Relaxed crystal structures

MgZnSe2 (R3m), relaxed in r2SCAN+rVV10:
{"group": "R3m", "cell": {"a": 4.08, "c": 80.459}, "sites": [["Mg", "3a", 0, 0, 0], ["Mg", "3a", 0, 0, 0.1303], ["Mg", "3a", 0, 0, 0.3767], ["Mg", "3a", 0, 0, 0.7535], ["Zn", "3a", 0, 0, 0.2519], ["Zn", "3a", 0, 0, 0.5054], ["Zn", "3a", 0, 0, 0.625], ["Zn", "3a", 0, 0, 0.8786], ["Se", "3a", 0, 0, 0.9681], ["Se", "3a", 0, 0, 0.0984], ["Se", "3a", 0, 0, 0.3449], ["Se", "3a", 0, 0, 0.7217], ["Se", "3a", 0, 0, 0.2215], ["Se", "3a", 0, 0, 0.475], ["Se", "3a", 0, 0, 0.5947], ["Se", "3a", 0, 0, 0.8483]]}

Zn6Se7 (C2/c), relaxed in r2SCAN+rVV10:
{"group": "C2/c", "cell": {"a": 5.645, "b": 5.642, "c": 37.446, "beta": 90.13}, "sites": [["Se", "4e", 0, 0.4959, 0.25], ["Zn", "8f", 0.7505, 0.7459, 0.2876], ["Se", "8f", 0.0019, 0.9951, 0.3252], ["Zn", "8f", 0.2531, 0.7446, 0.3629], ["Se", "8f", -0.0029, 0.5012, 0.4005], ["Zn", "8f", 0.7407, 0.7578, 0.4392], ["Se", "8f", 0.075, 0.9239, 0.4726]]}

Zn11Se10 (P-4m2), relaxed in r2SCAN+rVV10:
{"group": "P-4m2", "cell": {"a": 3.971, "c": 30.85}, "sites": [["Zn", "2e", 0, 0, 0.038], ["Se", "2g", 0, 0.5, 0.0861], ["Zn", "2f", 0.5, 0.5, 0.1326], ["Se", "2g", 0, 0.5, 0.8216], ["Zn", "2e", 0, 0, 0.2243], ["Se", "2g", 0, 0.5, 0.2703], ["Zn", "2f", 0.5, 0.5, 0.3162], ["Se", "2g", 0, 0.5, 0.6378], ["Zn", "2e", 0, 0, 0.4081], ["Se", "2g", 0, 0.5, 0.4541], ["Zn", "1c", 0.5, 0.5, 0.5]]}

Mg6Se7 (P-3m1), relaxed in r2SCAN+rVV10:
{"group": "P-3m1", "cell": {"a": 3.923, "c": 20.616}, "sites": [["Se", "2c", 0, 0, 0.0571], ["Mg", "2d", "1/3", "2/3", 0.1197], ["Se", "2d", "1/3", "2/3", 0.8024], ["Mg", "2c", 0, 0, 0.273], ["Se", "2d", "1/3", "2/3", 0.3488], ["Mg", "2d", "1/3", "2/3", 0.5756], ["Se", "1b", 0, 0, 0.5]]}

ZnSe (P42/mnm), relaxed in r2SCAN+rVV10:
{"group": "P4_2/mnm", "cell": {"a": 6.848, "c": 4.021}, "sites": [["Zn", "4g", 0.3267, 0.6733, 0], ["Se", "4f", 0.3119, 0.3119, 0]]}

ZnSe (Amm2), relaxed in r2SCAN+rVV10:
{"group": "Amm2", "cell": {"a": 3.99, "b": 48.127, "c": 11.204}, "sites": [["Zn", "2a", 0, 0, 0], ["Se", "2b", 0.5, 0, 0.1181], ["Zn", "4e", 0.5, 0.0414, 0.2554], ["Zn", "4e", 0.5, 0.0529, 0.7564], ["Se", "4d", 0, 0.0383, 0.3753], ["Se", "4d", 0, 0.0408, 0.8611], ["Zn", "4d", 0, 0.0838, -0.0077], ["Zn", "4d", 0, 0.0817, 0.4723], ["Se", "4e", 0.5, 0.0822, 0.1146], ["Se", "4e", 0.5, 0.0858, 0.6033], ["Zn", "4e", 0.5, 0.1248, 0.2329], ["Zn", "4e", 0.5, 0.1264, 0.735], ["Se", "4d", 0, 0.1253, 0.3585], ["Se", "4d", 0, 0.1247, 0.8613], ["Zn", "4d", 0, 0.1667, -0.0154], ["Zn", "4d", 0, 0.1666, 0.4834], ["Se", "4e", 0.5, 0.1666, 0.1093], ["Se", "4e", 0.5, 0.1674, 0.6093], ["Zn", "4e", 0.5, 0.2082, 0.2343], ["Zn", "4e", 0.5, 0.2089, 0.7345], ["Se", "4d", 0, 0.2084, 0.3596], ["Se", "4d", 0, 0.2083, 0.8596], ["Zn", "4d", 0, 0.25, -0.0158], ["Se", "4e", 0.5, 0.2497, 0.1094]]}

MgSe (Cmcm), relaxed in r2SCAN+rVV10:
{"group": "Cmcm", "cell": {"a": 4.022, "b": 16.039, "c": 5.471}, "sites": [["Mg", "4c", 0, 0.0829, 0.25], ["Mg", "4c", 0, 0.316, 0.25], ["Se", "4c", 0, 0.9222, 0.25], ["Se", "4c", 0, 0.6901, 0.25]]}

Zn4Se5 (C2), relaxed in r2SCAN+rVV10:
{"group": "C2", "cell": {"a": 5.743, "b": 5.556, "c": 26.062, "beta": 90.11}, "sites": [["Se", "2a", 0, 0, 0], ["Zn", "4c", 0.2504, 0.25, 0.054], ["Se", "4c", 0.001, 0.5001, 0.108], ["Zn", "4c", 0.7516, 0.25, 0.162], ["Se", "4c", 0.0013, -0.0007, 0.216], ["Zn", "4c", 0.251, 0.249, 0.27], ["Se", "4c", 0.0069, 0.5049, 0.3241], ["Zn", "4c", 0.7763, 0.247, 0.3791], ["Se", "4c", 0.9522, 0.9188, 0.4286], ["Se", "2b", 0, 0.1756, 0.5]]}

MgZnSe2 (Pmc21), relaxed in r2SCAN+rVV10:
{"group": "Pmc2_1", "cell": {"a": 4.081, "b": 14.269, "c": 6.643}, "sites": [["Mg", "2a", 0, 0.1747, 0], ["Mg", "2b", 0.5, 0.9118, 0.0023], ["Zn", "2a", 0, 0.6582, 0.0021], ["Zn", "2b", 0.5, 0.4218, -0.0001], ["Se", "2a", 0, 0.1791, 0.3842], ["Se", "2b", 0.5, 0.9173, 0.3855], ["Se", "2a", 0, 0.6555, 0.3724], ["Se", "2b", 0.5, 0.4176, 0.372]]}
